Relaxed structures: Y6MoO12

Shear strain was applied to Y6MoO12 between [11-20] and [1-100]. The strain is the decrease of the right angle between them, in hundredths of a radian. Only the atoms relaxed in the strained cells.

Y6MoO12 (R-3), +1.5% shear strain between [11-20] and [1-100], relaxed in r2SCAN:
{"group": "P-1", "cell": {"a": 6.399, "b": 6.431, "c": 6.463, "alpha": 99.13, "beta": 98.6, "gamma": 98.06}, "sites": [["Mo", "1a", 0, 0, 0], ["O", "2i", 0.0313, 0.705, 0.9232], ["O", "2i", 0.0736, 0.9657, 0.2941], ["O", "2i", 0.1776, 0.433, 0.5915], ["O", "2i", 0.2953, 0.0718, 0.9676], ["O", "2i", 0.4102, 0.8224, 0.5687], ["O", "2i", 0.4327, 0.5943, 0.1754], ["Y", "2i", 0.1446, 0.6103, 0.3156], ["Y", "2i", 0.3131, 0.1425, 0.6119], ["Y", "2i", 0.3888, 0.6873, 0.8568]]}

Y6MoO12 (R-3), +1.5% shear strain between [11-20] and [1-100], relaxed in PBEsol:
{"group": "P-1", "cell": {"a": 6.36, "b": 6.392, "c": 6.423, "alpha": 99.1, "beta": 98.57, "gamma": 98.03}, "sites": [["Mo", "1a", 0, 0, 0], ["O", "2i", 0.0317, 0.7035, 0.923], ["O", "2i", 0.0739, 0.9654, 0.2955], ["O", "2i", 0.1778, 0.4336, 0.591], ["O", "2i", 0.2967, 0.072, 0.9671], ["O", "2i", 0.4108, 0.8223, 0.5681], ["O", "2i", 0.4335, 0.5938, 0.1755], ["Y", "2i", 0.1448, 0.6115, 0.316], ["Y", "2i", 0.3134, 0.1425, 0.6132], ["Y", "2i", 0.3876, 0.687, 0.8567]]}

Y6MoO12 (R-3), +3% shear strain between [11-20] and [1-100], relaxed in r2SCAN:
{"group": "P-1", "cell": {"a": 6.367, "b": 6.431, "c": 6.495, "alpha": 99.66, "beta": 98.6, "gamma": 97.52}, "sites": [["Mo", "1a", 0, 0, 0], ["O", "2i", 0.03, 0.7049, 0.9201], ["O", "2i", 0.0732, 0.9638, 0.2934], ["O", "2i", 0.1784, 0.4335, 0.5912], ["O", "2i", 0.2957, 0.0698, 0.9679], ["O", "2i", 0.4124, 0.8217, 0.5698], ["O", "2i", 0.433, 0.5967, 0.174], ["Y", "2i", 0.146, 0.6094, 0.3177], ["Y", "2i", 0.3124, 0.1415, 0.6127], ["Y", "2i", 0.3888, 0.6882, 0.857]]}

Y6MoO12 (R-3), +3% shear strain between [11-20] and [1-100], relaxed in PBEsol:
{"group": "P-1", "cell": {"a": 6.328, "b": 6.392, "c": 6.455, "alpha": 99.63, "beta": 98.57, "gamma": 97.49}, "sites": [["Mo", "1a", 0, 0, 0], ["O", "2i", 0.0303, 0.7034, 0.9199], ["O", "2i", 0.0735, 0.9635, 0.2948], ["O", "2i", 0.1786, 0.4342, 0.5908], ["O", "2i", 0.2972, 0.0699, 0.9674], ["O", "2i", 0.413, 0.8215, 0.5692], ["O", "2i", 0.4338, 0.5963, 0.1742], ["Y", "2i", 0.1461, 0.6106, 0.3181], ["Y", "2i", 0.3126, 0.1415, 0.614], ["Y", "2i", 0.3876, 0.6879, 0.8569]]}

Y6MoO12 (R-3), +4.5% shear strain between [11-20] and [1-100], relaxed in r2SCAN:
{"group": "P-1", "cell": {"a": 6.335, "b": 6.432, "c": 6.527, "alpha": 100.19, "beta": 98.61, "gamma": 96.98}, "sites": [["Mo", "1a", 0, 0, 0], ["O", "2i", 0.0287, 0.7049, 0.9168], ["O", "2i", 0.0726, 0.9618, 0.2927], ["O", "2i", 0.1792, 0.4339, 0.591], ["O", "2i", 0.2962, 0.0679, 0.9683], ["O", "2i", 0.4145, 0.8209, 0.5709], ["O", "2i", 0.4332, 0.5992, 0.1727], ["Y", "2i", 0.1474, 0.6085, 0.32], ["Y", "2i", 0.3117, 0.1406, 0.6134], ["Y", "2i", 0.3889, 0.6889, 0.8572]]}

Y6MoO12 (R-3), +4.5% shear strain between [11-20] and [1-100], relaxed in PBEsol:
{"group": "P-1", "cell": {"a": 6.297, "b": 6.393, "c": 6.487, "alpha": 100.15, "beta": 98.58, "gamma": 96.95}, "sites": [["Mo", "1a", 0, 0, 0], ["O", "2i", 0.0289, 0.7034, 0.9165], ["O", "2i", 0.073, 0.9615, 0.294], ["O", "2i", 0.1793, 0.4346, 0.5906], ["O", "2i", 0.2976, 0.0681, 0.9677], ["O", "2i", 0.4153, 0.8207, 0.5704], ["O", "2i", 0.434, 0.5989, 0.1729], ["Y", "2i", 0.1476, 0.6096, 0.3204], ["Y", "2i", 0.3119, 0.1405, 0.6148], ["Y", "2i", 0.3877, 0.6886, 0.8571]]}
